Relaxed structures: GeAlAsSe

Films of GeAlAsSe with (110) faces were cut to different thicknesses. Each has the bulk's composition, and bare surfaces. Indices refer to the conventional cell of the ordered crystal (P4/mmm). The in-plane lattice was held at the bulk's, and all atoms relaxed.

The (110) surface of GeAlAsSe (P4/mmm), 5.5 Å film, relaxed in PBE (GPAW):
8
Lattice="5.4376 0 0 0 5.4628 0 0 0 15.7364" pbc="T T F"
As 0 0 6.268
Se 2.719 2.731 6.467
Ge 2.719 0 6.661
Al 0 2.731 6.945
Al 0 0 8.791
Ge 2.719 2.731 9.076
Se 2.719 0 9.269
As 0 2.731 9.468

The (110) surface of GeAlAsSe (P4/mmm), 10.9 Å film, relaxed in PBE (GPAW):
16
Lattice="5.4376 0 0 0 5.4628 0 0 0 21.2093" pbc="T T F"
As 0 0 6.439
Se 2.719 2.731 6.41
Ge 2.719 0 6.574
Al 0 2.731 6.825
Al 0 0 9.025
Ge 2.719 2.731 9.061
Se 2.719 0 9.159
As 0 2.731 9.379
As 0 0 11.831
Ge 2.719 0 12.148
Se 2.719 2.731 12.05
Al 0 2.731 12.185
Al 0 0 14.384
Ge 2.719 2.731 14.636
Se 2.719 0 14.799
As 0 2.731 14.77
